Relaxed structures: Pm-3m RuAl(100) on I-4 Cu2ZnGeTe4(001)

8 cells of RuAl(100) on 2 of Cu2ZnGeTe4(001), with [01-1] along [110]; the film is strained by +0.6% and +0.6% in the plane and −0.4% along its normal. The learned potential PET-MAD placed the film on the substrate, for up to three pairs of terminations. DFT then relaxed up to 6 Å on each side of the interface, with the rest of the substrate held and the rest of the film rigid, and the same atoms of each slab alone.

The interface (32 Al, 16 Cu, 8 Ge, 32 Ru, 32 Te and 8 Zn atoms), relaxed in r2SCAN+rVV10:
128
Lattice="5.9938 5.9938 0 -5.9938 5.9938 0 0 0 46.08" pbc="T T F"
Ge 1.368 9.97 6.649
Te 1.425 7.291 6.76
Te 1.09 2.091 6.974
Te -1.075 3.926 6.985
Te -1.348 10.322 6.959
Cu 3.636 6.529 7.771
Cu 2.914 8.94 8.393
Zn 0.06 0.183 8.462
Cu 2.967 3.017 8.469
Zn -0.08 5.886 8.48
Te -1.522 7.536 9.929
Te 1.458 10.464 9.937
Te 1.525 4.445 10.024
Te -1.576 1.617 10.058
Cu 0 2.997 11.5
Ge -2.997 5.994 11.5
Ge 2.997 5.994 11.5
Cu 0 8.991 11.5
Te 1.432 1.493 13.008
Te -1.432 4.501 13.008
Te 1.432 7.486 13.008
Te -1.432 10.495 13.008
Cu 0 0 14.483
Zn -2.997 2.997 14.483
Zn 2.997 2.997 14.483
Cu 0 5.994 14.483
Te -4.501 4.562 15.958
Te 1.493 4.562 15.958
Te -1.493 7.426 15.958
Te 4.501 7.426 15.958
Ge 0 2.997 17.465
Cu -2.997 5.994 17.465
Cu 2.997 5.994 17.465
Ge 0 8.991 17.465
Te -1.565 4.489 18.973
Te 4.429 4.489 18.973
Te -4.429 7.498 18.973
Te 1.565 7.498 18.973
Zn 0 0 20.448
Cu -2.997 2.997 20.448
Cu 2.997 2.997 20.448
Zn 0 5.994 20.448
Te -1.504 1.565 21.923
Te 1.504 4.429 21.923
Te -1.504 7.559 21.923
Te 1.504 10.423 21.923
Cu 0 2.997 23.43
Ge -2.997 5.994 23.43
Ge 2.997 5.994 23.43
Cu 0 8.991 23.43
Te -2.061 9.901 24.665
Te 1.269 1.354 25.002
Te -1.604 4.277 24.956
Te 1.627 7.683 24.99
Cu 0.024 11.186 25.019
Cu 0.004 5.965 25.78
Cu -1.17 4.593 27.622
Te -3.985 4.78 27.648
Te 1.665 4.778 27.613
Te -1.196 7.643 27.597
Te 4.878 4.913 27.685
Zn 1.745 1.789 27.762
Zn 1.939 7.812 27.767
Ge -1.15 1.977 28.111
Ru -2.643 9.317 29.14
Ru 0.308 6.281 29.248
Ru 3.337 6.267 29.208
Ru 0.317 9.296 29.152
Ru -5.641 6.269 29.274
Ru -2.64 6.287 29.275
Ru -2.684 3.34 29.385
Ru 0.384 3.334 29.381
Al -1.152 4.831 30.795
Al 1.877 4.83 30.845
Al -4.114 7.786 30.784
Al -1.16 7.817 30.814
Al 1.811 7.774 30.768
Al -1.159 10.783 30.797
Al -1.159 1.777 30.855
Al -4.189 4.816 30.858
Ru -2.662 3.296 32.273
Ru 0.353 3.3 32.268
Ru -5.657 6.303 32.29
Ru -2.653 6.3 32.281
Ru 0.343 6.303 32.274
Ru 3.345 6.303 32.278
Ru -2.651 9.299 32.256
Ru 0.34 9.293 32.254
Al -1.155 1.82 33.762
Al -4.148 4.797 33.757
Al -1.153 4.797 33.752
Al 1.838 4.8 33.754
Al -4.149 7.803 33.751
Al -1.156 7.798 33.752
Al 1.841 7.801 33.751
Al -1.155 10.791 33.752
Ru -2.653 3.304 35.229
Ru 0.344 3.304 35.229
Ru -5.65 6.301 35.229
Ru -2.653 6.301 35.229
Ru 0.344 6.301 35.229
Ru 3.341 6.301 35.229
Ru -2.653 9.298 35.229
Ru 0.344 9.298 35.229
Al -1.153 1.806 36.669
Al -4.15 4.803 36.669
Al -1.153 4.803 36.669
Al 1.843 4.803 36.669
Al -4.15 7.8 36.669
Al -1.153 7.8 36.669
Al 1.843 7.8 36.669
Al -1.153 10.797 36.669
Ru -2.653 3.303 38.228
Ru 0.344 3.303 38.228
Ru -5.65 6.3 38.228
Ru -2.653 6.3 38.228
Ru 0.344 6.3 38.228
Ru 3.341 6.3 38.228
Ru -2.653 9.297 38.228
Ru 0.344 9.297 38.228
Al -1.154 1.808 39.477
Al -4.151 4.804 39.477
Al -1.154 4.804 39.477
Al 1.843 4.804 39.477
Al -4.151 7.801 39.477
Al -1.154 7.801 39.477
Al 1.843 7.801 39.477
Al -1.154 10.798 39.477

The strained slab of Pm-3m RuAl(100) alone (32 Al and 32 Ru atoms), relaxed in r2SCAN+rVV10:
64
Lattice="5.9938 5.9938 0 -5.9938 5.9938 0 0 0 24" pbc="T T F"
Ru 0.121 0.537 6.985
Ru 0.583 3.071 6.985
Ru -2.876 3.534 6.984
Ru 3.117 3.534 6.984
Ru -2.414 6.068 6.984
Ru 3.579 6.069 6.984
Ru 0.121 6.531 6.985
Ru 0.583 9.065 6.984
Al -1.247 1.905 8.463
Al -1.047 4.701 8.463
Al -4.244 4.901 8.463
Al 1.75 4.901 8.463
Al -4.043 7.697 8.463
Al 1.95 7.697 8.463
Al -1.247 7.898 8.463
Al -1.047 10.694 8.463
Ru 0.312 0.346 9.855
Ru -2.685 3.342 9.855
Ru 0.392 3.263 9.855
Ru 3.308 3.342 9.855
Ru -2.605 6.26 9.855
Ru 0.312 6.339 9.855
Ru 3.388 6.26 9.855
Ru 0.392 9.256 9.855
Al -1.165 1.823 11.358
Al -4.163 4.82 11.358
Al -1.128 4.782 11.358
Al 1.831 4.82 11.358
Al -4.125 7.779 11.358
Al -1.166 7.816 11.358
Al 1.869 7.779 11.358
Al -1.128 10.776 11.358
Ru -2.645 3.302 12.803
Ru 0.352 3.302 12.803
Ru -5.642 6.299 12.803
Ru -2.645 6.299 12.803
Ru 0.352 6.299 12.803
Ru 3.348 6.299 12.803
Ru -2.645 9.296 12.803
Ru 0.351 9.296 12.803
Al -1.146 1.804 14.243
Al -4.143 4.801 14.243
Al -1.146 4.801 14.243
Al 1.851 4.801 14.243
Al -4.143 7.798 14.243
Al -1.146 7.798 14.243
Al 1.851 7.798 14.243
Al -1.146 10.795 14.243
Ru -2.645 3.301 15.802
Ru 0.352 3.301 15.802
Ru -5.642 6.298 15.802
Ru -2.645 6.298 15.802
Ru 0.352 6.298 15.802
Ru 3.349 6.298 15.802
Ru -2.645 9.295 15.802
Ru 0.352 9.295 15.802
Al -1.146 1.806 17.051
Al -4.143 4.802 17.051
Al -1.146 4.802 17.051
Al 1.85 4.802 17.051
Al -4.143 7.799 17.051
Al -1.146 7.799 17.051
Al 1.85 7.799 17.051
Al -1.146 10.796 17.051
